Relaxed structures from a DFT study of F on O's site in a stack of orthorhombic Hf0.5Zr0.5O2 between TiN(111) electrodes

They can include metastable forms and reference structures, such as a clean host or a free molecule. Learned potentials proposed many of the starting structures, and made any amorphous part.

A periodic cell (FHf36N60O143Ti80Zr36, net moment 1.2 μB), relaxed in r2SCAN:
356
Lattice="15.1531 0 0 0 10.5307 0 -2.4378 1.1262 24.9902" pbc="T T T"
Ti 8.747 0.132 0
Ti 1.098 2.738 0.042
Ti 10.156 2.749 0.021
Ti 4.084 2.83 0.027
Ti 1.096 8.006 0.04
Ti 4.1 8.092 0.019
Ti 2.665 0.152 0.081
Ti 2.656 5.415 0.073
N 10.215 6.28 1.002
N 1.111 1.003 1.143
N 10.25 1.004 1.084
N 13.255 1.037 1.093
N 4.149 1.061 1.126
N 7.179 1.066 1.05
N 11.724 3.65 1.065
N 14.74 3.65 1.1
N 2.599 3.657 1.142
N 5.643 3.706 1.08
N 8.689 3.68 1.065
N 1.115 6.273 1.143
N 4.142 6.322 1.131
N 7.17 6.327 1.07
N 13.237 6.28 1.071
N 2.603 8.921 1.147
N 8.69 8.92 1.069
N 11.74 8.897 1.09
N 14.754 8.919 1.124
N 5.651 8.961 1.101
Ti 10.213 4.564 2.244
Ti 8.686 7.167 2.235
Ti 2.615 1.927 2.334
Ti 5.652 1.933 2.266
Ti 8.685 1.914 2.272
Ti 11.738 1.911 2.271
Ti 14.744 1.899 2.321
Ti 1.113 4.537 2.326
Ti 7.181 4.538 2.265
Ti 13.243 4.521 2.276
Ti 4.137 4.555 2.333
Ti 2.619 7.185 2.346
Ti 5.66 7.202 2.275
Ti 11.732 7.174 2.261
Ti 14.744 7.155 2.325
Ti 1.104 9.806 2.333
Ti 4.155 9.817 2.329
Ti 7.178 9.809 2.261
Ti 10.215 9.818 2.296
Ti 13.245 9.781 2.293
N 5.665 0.167 3.516
N 8.706 0.157 3.501
N 7.181 2.796 3.5
N 10.215 2.788 3.508
N 13.233 2.789 3.541
N 5.663 5.436 3.528
N 8.698 5.426 3.497
N 11.719 5.416 3.512
N 10.216 8.041 3.504
N 13.23 8.043 3.545
N 7.186 8.05 3.509
N 11.732 10.679 3.528
N 1.102 2.785 3.574
N 4.134 2.788 3.553
N 2.623 5.416 3.581
N 14.742 5.416 3.56
N 1.103 8.048 3.579
N 4.14 8.044 3.56
N 2.616 10.673 3.571
N 14.743 10.682 3.566
Ti 7.194 1.018 4.695
Ti 10.215 1.046 4.749
Ti 8.709 3.675 4.716
Ti 7.173 6.283 4.747
Ti 10.201 6.322 4.749
Ti 8.703 8.927 4.711
Ti 1.117 1.02 4.839
Ti 4.129 1.027 4.766
Ti 13.208 1.011 4.794
Ti -0.409 3.671 4.784
Ti 2.629 3.671 4.825
Ti 5.662 3.653 4.757
Ti 11.709 3.662 4.775
Ti 1.126 6.289 4.835
Ti 4.147 6.289 4.825
Ti 13.201 6.275 4.786
Ti -0.411 8.933 4.793
Ti 2.641 8.919 4.835
Ti 5.661 8.914 4.76
Ti 11.713 8.925 4.792
N 5.694 1.907 5.914
N 8.708 1.899 5.926
N 7.197 4.531 5.905
N 8.7 7.174 5.929
N 10.2 9.79 5.935
N 7.197 9.854 5.9
N -0.427 1.901 6.002
N 2.632 1.867 6.002
N 11.731 1.933 5.953
N 4.17 4.515 6.009
N 10.19 4.531 5.955
N 1.108 4.55 6.006
N 13.182 4.572 5.997
N 2.64 7.145 6.012
N -0.435 7.17 5.996
N 5.702 7.173 5.994
N 11.714 7.196 5.967
N 1.093 9.803 6.009
N 4.166 9.786 5.963
N 13.178 9.836 6.003
Ti 7.215 2.788 7.014
Ti 5.71 5.354 7.04
Ti 7.24 8.136 7.008
Ti 5.659 10.704 7.009
Ti 4.188 2.728 7.106
Ti 10.239 2.71 7.114
Ti 1.101 2.801 7.146
Ti 13.257 2.847 7.088
Ti -0.459 5.406 7.114
Ti 8.688 5.373 7.061
Ti 11.633 5.486 7.088
Ti 10.216 8.015 7.123
Ti 4.226 8.057 7.148
Ti 13.238 8.11 7.09
Ti -0.49 10.67 7.13
Ti 8.707 10.656 7.059
Ti 11.623 10.763 7.094
Ti 2.646 5.359 7.184
Ti 1.09 8.059 7.151
Ti 2.676 10.594 7.172
O 5.76 3.5 8.2
O 5.836 9.052 8.151
O 1.22 1.097 8.35
O -0.57 3.494 8.446
O 8.779 3.534 8.414
O 1.15 6.383 8.377
O -0.589 8.759 8.447
O 8.696 8.917 8.425
O 4.231 0.947 8.472
O 9.973 1.006 8.472
O 9.936 6.262 8.462
F 7.211 5.436 8.617
Zr 2.687 2.259 9.539
Zr 10.45 4.498 9.59
Zr 0.696 4.726 9.583
Zr 2.625 7.556 9.575
Zr 10.436 9.753 9.578
Zr 0.697 9.991 9.579
Zr 8.119 1.882 9.736
Zr 7.982 7.202 9.694
Zr 13.137 1.742 9.823
Zr 5.116 4.54 9.836
Zr 13.096 7.048 9.816
Zr 4.819 9.702 9.781
O 6.662 0.66 10.623
O 11.756 3.213 10.7
O 6.715 3.251 10.732
O 6.563 8.52 10.714
O 11.701 8.475 10.71
O 11.716 0.575 10.803
O 11.705 5.846 10.806
O 6.618 5.943 10.824
O 1.763 0.748 10.999
O 1.446 3.303 10.97
O -0.817 5.594 11.043
O 9.166 5.784 11.034
O 1.757 5.987 11.022
O 1.322 8.572 11.023
O 9.181 0.521 11.077
O 4.079 2.989 11.063
O 9.234 3.152 11.135
O 9.142 8.394 11.113
O -0.815 10.841 11.085
O 3.936 8.212 11.255
O -1.069 2.859 11.401
O 13.999 8.081 11.473
O 4.339 5.498 11.599
O 4.36 10.769 11.581
Hf 7.733 9.777 11.934
Hf 5.538 1.852 11.996
Hf 10.586 1.858 12.042
Hf 12.908 4.437 12.031
Hf 7.795 4.537 12
Hf 10.546 7.12 12.026
Hf 5.475 7.141 12.072
Hf 12.888 9.698 12.05
Hf 0.486 1.824 12.202
Hf 2.721 4.484 12.179
Hf 0.465 7.08 12.212
Hf 2.7 9.736 12.158
O 6.892 0.692 13.239
O 11.901 0.638 13.313
O 6.471 3.322 13.267
O 11.529 3.281 13.281
O 11.899 5.908 13.297
O 6.884 5.953 13.322
O 11.499 8.546 13.281
O 6.465 8.602 13.272
O 1.437 3.194 13.471
O 1.773 5.822 13.499
O 1.419 8.461 13.493
O 1.771 11.097 13.492
O 8.85 9.28 13.73
O 9.527 1.38 13.785
O 8.866 4.011 13.759
O 9.514 6.632 13.772
O -0.607 1.303 13.908
O 4.532 1.435 13.895
O -1.249 3.989 13.854
O 3.792 3.971 13.91
O -0.609 6.562 13.93
O 3.78 9.249 13.931
O -1.269 9.264 13.881
O 4.521 6.692 13.952
Zr 12.894 2.221 14.623
Zr 7.841 2.258 14.565
Zr 5.469 4.883 14.584
Zr 10.528 4.864 14.591
Zr 7.835 7.527 14.569
Zr 12.887 7.497 14.61
Zr 10.497 10.122 14.586
Zr 5.456 10.162 14.559
Zr 2.84 2.187 14.729
Zr 2.82 7.468 14.742
Zr 0.393 4.812 14.761
Zr 0.397 10.084 14.753
O 6.864 0.867 15.853
O 11.88 0.865 15.895
O 6.495 3.51 15.856
O 11.528 3.497 15.872
O 6.873 6.131 15.884
O 11.885 6.131 15.883
O 6.48 8.776 15.853
O 11.52 8.763 15.87
O 1.766 0.881 16.012
O 1.439 3.502 16.033
O 1.764 6.148 16.021
O 1.428 8.774 16.044
O 8.883 2.836 16.344
O 8.883 8.105 16.333
O -1.22 2.822 16.401
O 3.838 2.832 16.446
O 4.445 5.445 16.375
O 9.503 5.45 16.368
O -1.232 8.08 16.411
O 4.438 10.723 16.353
O 9.488 10.72 16.366
O -0.619 5.452 16.495
O 3.826 8.099 16.459
O -0.626 10.724 16.486
Hf 5.51 1.911 17.11
Hf 10.515 1.911 17.139
Hf 7.842 4.54 17.139
Hf 5.501 7.176 17.109
Hf 10.522 7.182 17.126
Hf 7.827 9.809 17.13
Hf 12.865 4.532 17.17
Hf 2.808 4.557 17.228
Hf 2.811 9.824 17.224
Hf 12.86 9.798 17.167
Hf 0.421 1.911 17.265
Hf 0.415 7.179 17.273
O 6.509 3.243 18.411
O 11.511 3.277 18.433
O 6.832 5.886 18.443
O 11.862 5.911 18.438
O 6.494 8.514 18.423
O 11.508 8.537 18.43
O 6.827 11.153 18.441
O 1.745 5.827 18.529
O 1.746 11.097 18.521
O 11.854 11.168 18.453
O 1.442 3.2 18.591
O 1.445 8.466 18.597
O 4.437 1.355 18.785
O 4.435 6.626 18.783
O 9.473 1.394 18.878
O -1.259 3.99 18.912
O 3.832 3.968 18.924
O 8.844 4.004 18.926
O 9.475 6.643 18.857
O 3.83 9.242 18.929
O -1.258 9.259 18.909
O 8.841 9.274 18.886
O -0.622 1.358 19.007
O -0.62 6.624 19.016
Zr 7.839 2.235 19.748
Zr 12.866 2.252 19.723
Zr 5.455 4.876 19.676
Zr 10.487 4.904 19.697
Zr 7.841 7.482 19.707
Zr 12.861 7.525 19.72
Zr 5.444 10.154 19.689
Zr 10.469 10.157 19.708
Zr 2.88 2.171 19.78
Zr 0.383 4.819 19.797
Zr 2.891 7.438 19.784
Zr 0.386 10.084 19.791
O 1.699 0.957 21.043
O 6.435 3.557 21.005
O 11.414 3.55 21.057
O 4.2 5.786 21.116
O 1.708 6.221 21.059
O 6.768 6.159 21.104
O 11.883 6.181 21.059
O 6.427 8.793 21.064
O 11.443 8.826 21.052
O 4.18 11.049 21.125
O 6.736 11.435 21.102
O 11.902 11.451 21.086
O 1.41 3.596 21.243
O 1.402 8.859 21.244
O 8.928 8.21 21.329
O -1.261 2.981 21.407
O 3.874 3.098 21.424
O 9.403 5.63 21.372
O -1.253 8.246 21.406
O 3.868 8.35 21.432
O 9.415 10.921 21.362
O 8.85 2.935 21.478
O -0.718 5.526 21.489
O -0.706 10.793 21.489
Hf 7.894 9.805 22.119
Hf 0.28 1.942 22.175
Hf 5.33 2 22.221
Hf 7.88 4.628 22.172
Hf 2.853 4.743 22.238
Hf 0.272 7.194 22.188
Hf 5.349 7.233 22.224
Hf 2.836 9.974 22.226
Hf 10.491 2.016 22.27
Hf 12.789 4.644 22.28
Hf 10.472 7.265 22.281
Hf 12.809 9.897 22.264
O 12.203 3.03 23.619
O 11.089 5.643 23.582
O 4.607 5.672 23.612
O 12.226 8.301 23.619
O 10.986 10.935 23.616
O 4.737 11.049 23.639
O 6.35 3.042 23.666
O 1.634 5.738 23.673
O 1.629 11.017 23.659
O 7.769 10.991 23.77
O 0.206 3.04 23.858
O 0.219 8.318 23.859
Ti 10.785 3.915 24.918
Ti 4.73 3.996 24.922
Ti 9.312 6.491 24.912
Ti 6.196 6.562 24.929
Ti 10.843 9.185 24.934
Ti 4.683 9.265 24.92
Ti 9.341 1.193 24.988
Ti 3.21 1.281 24.982
Ti 12.329 1.281 24.966
Ti 3.227 6.58 24.971
Ti 12.346 6.555 24.954
Ti 7.793 9.197 24.983

A periodic cell (FHf36N60O143Ti80Zr36, net moment 1.1 μB), relaxed in r2SCAN:
356
Lattice="15.1531 0 0 0 10.5307 0 -2.4378 1.1262 24.9902" pbc="T T T"
Ti 8.733 0.139 0.004
Ti 5.633 0.162 0.003
Ti 1.078 2.729 0.046
Ti 4.074 2.841 0.026
Ti 10.148 2.75 0.011
Ti 1.079 7.999 0.044
Ti 4.092 8.091 0.016
Ti 2.657 0.152 0.09
Ti 2.636 5.406 0.072
N 7.169 1.071 1.05
N 10.205 6.284 1.002
N 1.101 0.998 1.147
N 10.236 1.006 1.09
N 13.242 1.036 1.095
N 4.137 1.067 1.133
N 2.581 3.649 1.146
N 5.632 3.691 1.075
N 8.675 3.681 1.065
N 11.708 3.653 1.069
N 14.73 3.65 1.104
N 1.099 6.271 1.145
N 4.128 6.319 1.119
N 7.161 6.335 1.06
N 13.225 6.282 1.07
N 2.579 8.926 1.14
N 8.684 8.926 1.063
N 11.73 8.901 1.094
N 14.742 8.921 1.125
N 5.638 8.965 1.096
Ti 10.206 4.557 2.249
Ti 8.67 7.182 2.234
Ti 2.605 1.919 2.341
Ti 5.644 1.929 2.295
Ti 8.676 1.919 2.266
Ti 11.73 1.913 2.271
Ti 14.735 1.896 2.323
Ti 1.098 4.535 2.336
Ti 4.13 4.544 2.327
Ti 7.153 4.549 2.251
Ti 13.233 4.517 2.281
Ti 2.601 7.195 2.343
Ti 5.644 7.203 2.283
Ti 11.719 7.176 2.262
Ti 14.725 7.157 2.319
Ti 1.085 9.81 2.339
Ti 4.129 9.809 2.329
Ti 7.177 9.809 2.265
Ti 10.208 9.819 2.301
Ti 13.23 9.779 2.298
N 5.647 0.186 3.527
N 8.695 0.166 3.501
N 7.173 2.799 3.504
N 10.206 2.786 3.504
N 13.218 2.781 3.541
N 5.653 5.447 3.521
N 8.695 5.429 3.49
N 11.713 5.42 3.509
N 10.204 8.047 3.507
N 13.216 8.044 3.549
N 7.169 8.053 3.518
N 11.72 10.684 3.534
N 1.086 2.777 3.584
N 4.121 2.788 3.559
N 2.594 5.403 3.574
N 14.722 5.411 3.559
N 1.086 8.045 3.577
N 4.139 8.036 3.567
N 2.606 10.675 3.578
N 14.732 10.683 3.572
Ti 7.189 1.002 4.743
Ti 8.684 3.669 4.699
Ti 4.067 6.244 4.716
Ti 7.233 6.254 4.667
Ti 10.197 6.334 4.75
Ti 8.685 8.94 4.715
Ti 5.649 9.012 4.659
Ti 4.115 1.035 4.802
Ti 10.197 1.049 4.753
Ti 13.205 1.009 4.799
Ti -0.439 3.655 4.787
Ti 2.624 3.676 4.834
Ti 5.654 3.664 4.75
Ti 11.691 3.673 4.789
Ti 1.091 6.266 4.833
Ti 13.195 6.274 4.783
Ti -0.42 8.928 4.797
Ti 2.646 8.936 4.83
Ti 11.702 8.934 4.799
Ti 1.111 1.011 4.858
N 5.691 1.921 5.945
N 8.689 1.91 5.941
N 10.208 4.514 5.907
N 7.18 4.606 5.905
N 7.176 9.846 5.887
N 10.189 9.8 5.938
N -0.444 1.897 6.008
N 2.627 1.865 6.038
N 11.708 1.933 5.97
N 1.086 4.532 6.016
N 4.136 4.496 5.955
N 13.173 4.573 6.003
N 2.621 7.139 5.984
N -0.452 7.162 5.997
N 8.666 7.163 5.956
N 11.705 7.199 5.972
N 1.097 9.799 6.013
N 4.163 9.77 5.973
N 13.171 9.838 6.01
Ti 7.206 2.874 7.01
Ti 8.765 5.306 7.021
Ti 5.58 5.401 7.014
Ti 7.266 8.219 7.024
Ti 5.653 10.682 7.011
Ti 10.207 2.746 7.131
Ti 1.071 2.798 7.141
Ti 4.205 2.752 7.144
Ti 13.236 2.844 7.096
Ti -0.481 5.406 7.12
Ti 11.63 5.484 7.095
Ti 4.214 7.975 7.137
Ti 10.194 8.025 7.124
Ti 1.078 8.056 7.13
Ti 13.232 8.108 7.097
Ti -0.488 10.668 7.126
Ti 8.696 10.661 7.07
Ti 11.618 10.757 7.112
Ti 2.711 5.393 7.191
Ti 2.684 10.522 7.24
O 5.797 3.701 8.177
F 7.182 6.32 8.18
O 5.802 8.901 8.153
O 1.174 6.37 8.34
O 1.211 1.089 8.363
O 8.692 3.645 8.44
N 4.245 6.259 8.435
O -0.572 8.752 8.45
O 4.249 0.939 8.478
O 9.932 1.045 8.472
O -0.579 3.498 8.457
O 9.878 6.292 8.477
O 8.709 8.847 8.499
Zr 2.693 7.524 9.52
Zr 2.664 2.29 9.557
Zr 10.469 4.513 9.575
Zr 0.721 4.726 9.581
Zr 10.485 9.801 9.572
Zr 0.689 9.992 9.595
Zr 8.07 1.914 9.734
Zr 4.764 4.587 9.71
Zr 13.12 1.764 9.819
Zr 13.112 7.036 9.822
Zr 4.883 9.773 9.771
Zr 8.163 7.211 9.877
O 6.643 0.653 10.614
O 6.649 3.232 10.72
O 11.74 3.225 10.705
O 6.701 5.94 10.693
O 6.658 8.521 10.719
O 11.723 8.488 10.728
O 11.718 0.593 10.827
O 11.723 5.848 10.822
O 1.782 0.725 11.008
O 1.358 3.279 10.989
O 1.791 5.993 11.005
O 1.379 8.551 10.982
O 9.171 0.541 11.073
O 9.204 3.163 11.13
O -0.796 5.577 11.06
O 9.203 5.815 11.105
O 4.022 8.205 11.141
O -0.801 10.843 11.073
O 3.977 2.925 11.183
O 9.188 8.405 11.231
O 14.03 2.816 11.473
O -1.118 8.095 11.459
O 4.406 5.456 11.644
O 4.4 10.731 11.614
Hf 7.742 4.51 11.948
Hf 5.521 1.875 11.995
Hf 10.577 1.874 12.047
Hf 12.916 4.432 12.045
Hf 5.528 7.117 12.021
Hf 7.749 9.812 11.966
Hf 10.623 7.12 12.092
Hf 2.725 9.724 12.148
Hf 12.908 9.705 12.057
Hf 0.486 1.805 12.212
Hf 2.724 4.453 12.163
Hf 0.49 7.075 12.197
O 6.896 0.713 13.242
O 11.909 0.648 13.321
O 6.466 3.339 13.261
O 11.524 3.291 13.29
O 11.921 5.907 13.322
O 6.907 5.966 13.268
O 6.467 8.605 13.261
O 11.534 8.556 13.311
O 1.44 3.189 13.476
O 1.784 5.822 13.486
O 1.441 8.456 13.47
O 1.787 11.083 13.486
O 8.86 4.022 13.748
O 9.534 1.387 13.792
O 9.548 6.652 13.82
O 8.848 9.305 13.773
O -0.592 1.301 13.935
O 4.543 1.44 13.919
O -1.249 3.997 13.881
O 3.782 3.98 13.943
O -0.59 6.569 13.924
O 4.546 6.707 13.927
O 3.788 9.241 13.92
O -1.245 9.264 13.881
Zr 12.902 2.228 14.623
Zr 7.844 2.274 14.56
Zr 5.468 4.896 14.557
Zr 10.513 4.858 14.603
Zr 7.843 7.537 14.564
Zr 12.919 7.495 14.64
Zr 10.515 10.135 14.603
Zr 5.462 10.163 14.551
Zr 2.846 2.19 14.731
Zr 2.838 7.457 14.727
Zr 0.413 4.815 14.753
Zr 0.414 10.081 14.755
O 6.877 0.866 15.849
O 6.493 3.511 15.845
O 6.487 8.776 15.846
O 11.891 0.871 15.904
O 11.534 3.499 15.88
O 6.881 6.13 15.858
O 11.893 6.133 15.897
O 11.533 8.769 15.885
O 1.777 0.876 16.013
O 1.44 3.5 16.037
O 1.779 6.141 16.014
O 1.441 8.763 16.034
O 8.89 2.841 16.339
O 8.884 8.104 16.345
O -1.22 2.816 16.418
O 4.455 5.449 16.363
O 9.511 5.448 16.386
O -1.218 8.082 16.424
O 4.451 10.715 16.358
O 9.505 10.725 16.383
O 3.837 2.825 16.461
O -0.61 5.456 16.491
O 3.835 8.095 16.451
O -0.609 10.716 16.498
Hf 5.518 1.909 17.102
Hf 10.524 1.919 17.144
Hf 7.84 4.539 17.131
Hf 5.513 7.177 17.097
Hf 10.53 7.186 17.13
Hf 7.834 9.812 17.124
Hf 12.875 4.535 17.171
Hf 2.821 4.556 17.221
Hf 2.819 9.819 17.22
Hf 12.871 9.806 17.18
Hf 0.428 1.91 17.264
Hf 0.434 7.173 17.272
O 6.513 3.249 18.404
O 11.518 3.282 18.439
O 6.841 5.894 18.427
O 11.873 5.913 18.446
O 6.499 8.52 18.416
O 11.517 8.54 18.438
O 6.839 11.16 18.436
O 1.756 5.829 18.524
O 1.76 11.099 18.521
O 11.863 11.174 18.46
O 1.449 3.202 18.592
O 1.455 8.469 18.593
O 4.452 1.359 18.789
O 4.446 6.627 18.776
O 9.485 1.402 18.886
O -1.253 3.995 18.919
O 3.838 3.972 18.927
O 8.846 4.01 18.924
O 9.488 6.649 18.866
O 3.838 9.241 18.927
O -1.253 9.263 18.924
O 8.845 9.282 18.889
O -0.61 1.361 19.014
O -0.608 6.627 19.015
Zr 7.845 2.24 19.743
Zr 12.875 2.255 19.727
Zr 5.465 4.881 19.667
Zr 10.493 4.905 19.696
Zr 7.849 7.489 19.7
Zr 12.871 7.523 19.723
Zr 5.455 10.156 19.68
Zr 10.476 10.159 19.712
Zr 2.886 2.171 19.773
Zr 0.393 4.821 19.795
Zr 2.902 7.438 19.782
Zr 0.399 10.087 19.792
O 1.713 0.957 21.045
O 6.436 3.557 21.005
O 11.422 3.551 21.059
O 4.212 5.779 21.112
O 1.719 6.22 21.056
O 6.778 6.161 21.091
O 11.891 6.182 21.067
O 6.433 8.795 21.061
O 11.451 8.827 21.055
O 4.193 11.037 21.125
O 6.745 11.436 21.097
O 11.911 11.451 21.094
O 1.412 3.596 21.244
O 1.409 8.86 21.245
O 8.934 8.213 21.328
O -1.256 2.979 21.415
O 3.873 3.089 21.43
O 9.411 5.632 21.375
O -1.247 8.242 21.414
O 3.871 8.342 21.435
O 9.422 10.922 21.366
O 8.854 2.937 21.474
O -0.709 5.527 21.49
O -0.693 10.794 21.494
Hf 7.899 9.806 22.118
Hf 0.293 1.944 22.178
Hf 5.334 1.993 22.212
Hf 7.886 4.632 22.166
Hf 2.858 4.743 22.237
Hf 0.285 7.193 22.191
Hf 5.36 7.229 22.218
Hf 2.846 9.972 22.231
Hf 10.494 2.018 22.27
Hf 12.799 4.643 22.279
Hf 10.479 7.269 22.279
Hf 12.823 9.893 22.263
O 12.201 3.032 23.626
O 11.082 5.646 23.585
O 4.587 5.675 23.611
O 12.217 8.303 23.623
O 10.971 10.942 23.625
O 4.711 11.06 23.644
O 6.331 3.033 23.673
O 1.62 5.736 23.668
O 1.624 11.02 23.662
O 7.753 10.991 23.77
O 0.195 3.032 23.866
O 0.207 8.316 23.863
Ti 10.766 3.917 24.917
Ti 4.727 3.999 24.921
Ti 9.309 6.492 24.914
Ti 6.191 6.558 24.925
Ti 10.83 9.198 24.933
Ti 4.665 9.26 24.923
Ti 9.325 1.197 24.986
Ti 12.313 1.287 24.97
Ti 3.219 6.585 24.967
Ti 12.33 6.551 24.955
Ti 7.786 9.201 24.986
